Relaxed surfaces of Pt2SiAl3 (Pn-3m)

Miller indices refer to the conventional cell with roughly a = 5.8 Å. A slab's termination, or an adsorbate's site, needn't be the most stable one. Unless it was free, the lattice is the bulk crystal's, which may come from another functional.

A (111) slab (24 Al, 16 Pt and 8 Si atoms), relaxed in r2SCAN:
48
Lattice="8.2698 0 0 4.1349 7.1618 0 0 0 26.0364" pbc="T T F"
Al 6.206 3.583 7.314
Al 10.333 3.583 7.314
Al 8.27 7.157 7.314
Si 0 0 7.4
Pt 2.058 1.188 7.972
Pt 6.212 1.188 7.972
Pt 4.135 4.786 7.972
Pt 8.27 4.775 8.066
Si 4.135 2.387 8.754
Al 8.27 2.386 8.815
Al 6.201 5.969 8.815
Al 10.338 5.969 8.815
Al 2.061 1.19 10.477
Al 6.208 1.19 10.477
Al 4.135 4.782 10.477
Si 8.27 4.775 10.551
Pt 4.135 2.387 11.292
Pt 8.27 2.378 11.347
Pt 6.194 5.973 11.347
Pt 10.346 5.973 11.347
Si 0 0 12.161
Al 4.135 0.006 12.16
Al 2.073 3.578 12.16
Al 6.197 3.578 12.16
Si 4.135 2.387 13.875
Al 8.27 2.381 13.876
Al 6.197 5.971 13.876
Al 10.342 5.971 13.876
Pt 0 0 14.744
Pt 4.135 0.01 14.689
Pt 2.076 3.576 14.689
Pt 6.194 3.576 14.689
Si 8.27 4.775 15.485
Al 2.074 1.197 15.559
Al 6.196 1.197 15.559
Al 4.135 4.767 15.559
Al 4.135 0.001 17.221
Al 2.069 3.58 17.221
Al 6.201 3.58 17.221
Si 0 0 17.283
Pt 8.27 4.775 17.971
Pt 2.077 1.199 18.064
Pt 6.193 1.199 18.064
Pt 4.135 4.763 18.064
Si 4.135 2.387 18.636
Al 8.27 2.392 18.723
Al 6.206 5.966 18.723
Al 10.333 5.966 18.723

A (221) slab (36 Al, 24 Pt and 12 Si atoms), relaxed in r2SCAN with the first 28 atoms held:
72
Lattice="8.2698 0 0 4.1349 12.4046 0 0 0 25.9152" pbc="T T F"
Al 2.067 5.513 11.008
Al 6.202 5.513 11.008
Al 4.135 11.715 11.008
Si 8.27 11.715 11.008
Pt 2.067 0.689 11.496
Pt 6.202 0.689 11.496
Al 4.135 2.067 11.983
Si 8.27 2.067 11.983
Al 6.202 8.27 11.983
Al 10.337 8.27 11.983
Pt 4.135 9.648 12.47
Pt 8.27 9.648 12.47
Si 4.135 4.824 12.958
Al 8.27 4.824 12.958
Al 6.202 11.026 12.958
Al 10.337 11.026 12.958
Pt 2.067 6.202 13.445
Pt 6.202 6.202 13.445
Al 2.067 1.378 13.932
Al 6.202 1.378 13.932
Al 4.135 7.581 13.932
Si 8.27 7.581 13.932
Pt 4.135 2.757 14.42
Pt 8.27 2.757 14.42
Al 2.067 4.135 14.907
Al 6.202 4.135 14.907
Si 4.135 10.337 14.907
Al 8.27 10.337 14.907
Al 4.134 0.882 7.36
Si 8.267 0.91 7.426
Pt 2.047 2.226 7.672
Pt 6.219 2.223 7.673
Si 4.132 3.517 8.12
Al 8.267 3.69 8.102
Al 6.186 9.747 8.346
Al 10.352 9.746 8.344
Pt 4.134 11.125 8.601
Pt 8.268 11.116 8.638
Al 2.055 0.105 9.021
Al 6.212 0.103 9.023
Al 4.135 6.173 9.031
Si 8.271 6.251 9.168
Pt 6.192 7.563 9.543
Pt 10.346 7.564 9.543
Si 4.134 8.939 10
Al 8.268 8.949 10.011
Al 2.066 2.781 10.059
Al 6.205 2.781 10.06
Pt 4.135 4.133 10.576
Pt 8.27 4.124 10.582
Pt 6.206 11.713 15.396
Pt 10.334 11.713 15.398
Si 4.134 0.652 15.821
Al 8.27 0.666 15.859
Al 6.202 6.914 15.878
Al 10.338 6.913 15.878
Pt 4.135 8.272 16.341
Pt 8.27 8.268 16.314
Al 6.195 9.615 16.8
Al 10.343 9.614 16.8
Al 4.135 3.438 16.863
Si 8.271 3.485 16.855
Pt 2.071 4.821 17.309
Pt 6.199 4.822 17.309
Si 4.135 6.128 17.529
Al 8.271 6.161 17.639
Al 6.194 12.365 17.836
Al 10.349 12.366 17.836
Pt 4.135 1.318 18.161
Pt 8.271 1.401 18.204
Al 2.071 2.679 18.578
Al 6.2 2.678 18.578

A (110) slab (18 Al, 12 Pt and 6 Si atoms), relaxed in r2SCAN with the first 12 atoms held:
36
Lattice="5.8476 0 0 0 8.2698 0 0 0 24.5572" pbc="T T F"
Al 1.462 0 11.245
Si 4.386 0 11.245
Pt 2.924 2.067 11.245
Si 1.462 4.135 11.245
Al 4.386 4.135 11.245
Pt 2.924 6.202 11.245
Pt 0 0 13.312
Al 1.462 2.067 13.312
Al 4.386 2.067 13.312
Pt 0 4.135 13.312
Al 1.462 6.202 13.312
Al 4.386 6.202 13.312
Al 4.349 0 7.166
Pt 2.924 2.067 7.164
Al 1.499 4.135 7.166
Pt 2.924 6.202 7.164
Si 1.621 0 7.263
Si 4.226 4.135 7.263
Pt 0.009 0 9.161
Al 1.472 2.072 9.184
Al 4.376 2.063 9.184
Pt 5.839 4.135 9.161
Al 1.472 6.198 9.184
Al 4.376 6.207 9.184
Si 1.493 0 15.344
Si 4.355 4.135 15.344
Al 4.385 0 15.365
Pt 2.924 2.067 15.405
Al 1.463 4.135 15.365
Pt 2.924 6.202 15.405
Pt 0.051 0 17.319
Pt 5.796 4.135 17.319
Al 1.408 2.083 17.399
Al 4.439 2.052 17.399
Al 1.408 6.187 17.399
Al 4.439 6.218 17.399
